Relaxed structures: P4/nmm BaZrN2(001) on F-43m InP(100)

2 cells of BaZrN2(001) on 2 of InP(100), with [1-10] along [001]; the film is strained by +0.0% and +0.0% in the plane and +0.2% along its normal. The learned potential PET-MAD placed the film on the substrate, for up to three pairs of terminations. DFT then relaxed up to 6 Å on each side of the interface, with the rest of the substrate held and the rest of the film rigid, and the same atoms of each slab alone.

The interface (12 Ba, 16 In, 24 N, 16 P and 12 Zr atoms), relaxed in r2SCAN+rVV10:
80
Lattice="4.162 4.162 0 -4.162 4.162 0 0 0 60.48" pbc="T T F"
In -0.001 0.005 6.977
P 0.001 2.387 7.185
P 0.001 5.946 7.182
In -2.08 6.242 8.737
In 2.078 6.242 8.738
P -2.088 4.161 10.226
P 2.088 4.16 10.226
In 0 0 11.689
In 0 4.162 11.689
P 0 2.081 13.161
P 0 6.243 13.161
In -2.081 2.081 14.632
In 2.081 2.081 14.632
P -2.081 4.162 16.104
P 2.081 4.162 16.104
In 0 0 17.575
In 0 4.162 17.575
P 0 2.081 19.047
P 0 6.243 19.047
In -2.081 2.081 20.518
In 2.081 2.081 20.518
P -2.081 4.162 21.99
P 2.081 4.162 21.99
In 0 0 23.461
In 0 4.162 23.461
P -0.001 2.084 24.925
P -0.001 6.237 24.929
In -2.085 6.234 26.4
In 2.084 6.234 26.4
P -2.335 4.15 27.943
P 2.333 4.15 27.943
In -0.001 4.182 28.738
Ba -2.04 2.048 30.687
Ba 2.038 2.049 30.688
N -0.001 4.218 30.919
N -0.002 0.262 31.145
Zr -0.002 4.232 32.986
Zr -0.002 0.098 33.051
N -0.002 6.289 33.708
N -0.002 2.195 33.788
N -2.053 4.247 33.753
N 2.05 4.247 33.753
Zr -2.088 2.164 34.475
Zr 2.084 2.164 34.475
N -2.083 2.164 36.464
N 2.079 2.164 36.464
Ba -0.002 0.083 36.65
Ba -0.002 4.245 36.65
Ba -2.083 2.164 39.198
Ba 2.079 2.164 39.198
N -0.002 0.083 39.384
N -0.002 4.245 39.384
Zr -0.002 0.083 41.377
Zr -0.002 4.245 41.377
N -0.002 2.164 42.114
N -2.083 4.245 42.111
N 2.079 4.245 42.111
N -0.002 6.326 42.114
Zr -2.083 2.164 42.848
Zr 2.079 2.164 42.848
N -2.083 2.164 44.841
N 2.079 2.164 44.841
Ba -0.002 0.083 45.027
Ba -0.002 4.245 45.027
Ba -2.083 2.164 47.575
Ba 2.079 2.164 47.575
N -0.002 0.083 47.761
N -0.002 4.245 47.761
Zr -0.001 0.084 49.749
Zr -0.001 4.246 49.749
N 0 2.162 50.471
N -2.083 4.243 50.47
N 2.079 4.243 50.47
N 0 6.324 50.471
Zr -2.083 2.162 51.204
Zr 2.079 2.162 51.204
N -2.083 2.161 53.18
N 2.08 2.161 53.18
Ba 0.005 0.081 53.523
Ba 0.005 4.243 53.523

The strained slab of P4/nmm BaZrN2(001) alone (12 Ba, 24 N and 12 Zr atoms), relaxed in r2SCAN+rVV10:
48
Lattice="4.162 4.162 0 -4.162 4.162 0 0 0 36" pbc="T T F"
Ba -2.071 2.157 6.68
Ba 2.091 2.155 6.675
N -0.009 0.057 6.934
N -0.01 4.22 6.934
Zr -0.003 0.063 8.908
Zr -0.003 4.226 8.908
N -0.004 2.144 9.643
N -2.084 4.225 9.643
N 2.078 4.225 9.644
N -0.004 6.306 9.644
Zr -2.085 2.144 10.375
Zr 2.077 2.144 10.375
N -2.085 2.143 12.363
N 2.077 2.143 12.363
Ba -0.004 0.062 12.55
Ba -0.004 4.224 12.55
Ba -2.085 2.144 15.098
Ba 2.077 2.143 15.098
N -0.004 0.063 15.284
N -0.004 4.225 15.284
Zr -0.004 0.062 17.276
Zr -0.004 4.225 17.276
N -0.004 2.144 18.014
N -2.086 4.224 18.01
N 2.077 4.224 18.01
N -0.004 6.306 18.014
Zr -2.086 2.143 18.747
Zr 2.077 2.143 18.747
N -2.085 2.143 20.74
N 2.077 2.143 20.74
Ba -0.004 0.062 20.926
Ba -0.004 4.224 20.926
Ba -2.085 2.144 23.474
Ba 2.077 2.143 23.474
N -0.004 0.063 23.66
N -0.004 4.225 23.66
Zr -0.004 0.063 25.648
Zr -0.004 4.225 25.648
N -0.002 2.141 26.37
N -2.086 4.222 26.369
N 2.076 4.222 26.369
N -0.002 6.303 26.37
Zr -2.086 2.141 27.103
Zr 2.076 2.141 27.103
N -2.085 2.14 29.079
N 2.077 2.14 29.079
Ba 0.003 0.06 29.422
Ba 0.002 4.223 29.422

The interface (12 Ba, 16 In, 24 N, 16 P and 12 Zr atoms), relaxed in r2SCAN+rVV10:
80
Lattice="4.162 4.162 0 -4.162 4.162 0 0 0 61.44" pbc="T T F"
P 0.004 6.188 6.627
In -1.606 6.25 8.449
In 1.603 6.253 8.459
P -2.086 4.17 9.861
P 2.081 4.167 9.857
In -0.003 0.025 11.356
In -0.002 4.137 11.352
P 0 2.081 12.82
P 0 6.243 12.82
In -2.081 2.081 14.292
In 2.081 2.081 14.292
P -2.081 4.162 15.763
P 2.081 4.162 15.763
In 0 0 17.235
In 0 4.162 17.235
P 0 2.081 18.706
P 0 6.243 18.706
In -2.081 2.081 20.178
In 2.081 2.081 20.178
P -2.081 4.162 21.649
P 2.081 4.162 21.649
In 0 0 23.121
In 0 4.162 23.121
P 0 2.081 24.592
P 0 6.243 24.592
In -2.041 2.125 26.073
In 2.041 2.125 26.073
P -2.294 4.19 27.555
P 2.294 4.19 27.554
In 0 4.52 28.522
In 0 7.32 29.224
P 0.021 2.558 30.147
Ba -1.962 4.996 31.397
Ba 1.98 5.002 31.39
N 0.007 7.335 31.68
N 0.008 2.91 31.827
Zr 0.007 7.225 33.692
Zr 0.008 2.988 33.785
N 0.007 5.12 34.401
N -2.086 3.036 34.491
N 2.101 3.036 34.492
N 0.008 0.946 34.555
Zr -2.06 5.114 35.209
Zr 2.075 5.114 35.208
N -2.074 5.115 37.197
N 2.088 5.115 37.197
Ba 0.007 3.034 37.383
Ba 0.007 7.196 37.383
Ba -2.074 5.115 39.931
Ba 2.088 5.115 39.931
N 0.007 3.034 40.117
N 0.007 7.196 40.117
Zr 0.007 3.034 42.11
Zr 0.007 7.196 42.11
N 0.007 0.953 42.847
N -2.074 3.034 42.843
N 2.088 3.034 42.843
N 0.007 5.115 42.847
Zr -2.074 5.115 43.581
Zr 2.088 5.115 43.581
N -2.074 5.115 45.573
N 2.088 5.115 45.573
Ba 0.007 3.034 45.759
Ba 0.007 7.196 45.759
Ba -2.074 5.115 48.307
Ba 2.088 5.115 48.307
N 0.007 3.034 48.493
N 0.007 7.196 48.493
Zr 0.008 3.035 50.482
Zr 0.008 7.197 50.482
N 0.009 0.951 51.203
N -2.074 3.032 51.202
N 2.088 3.032 51.202
N 0.009 5.113 51.203
Zr -2.074 5.113 51.937
Zr 2.088 5.113 51.937
N -2.074 5.112 53.912
N 2.088 5.112 53.912
Ba 0.014 3.032 54.255
Ba 0.014 7.194 54.255
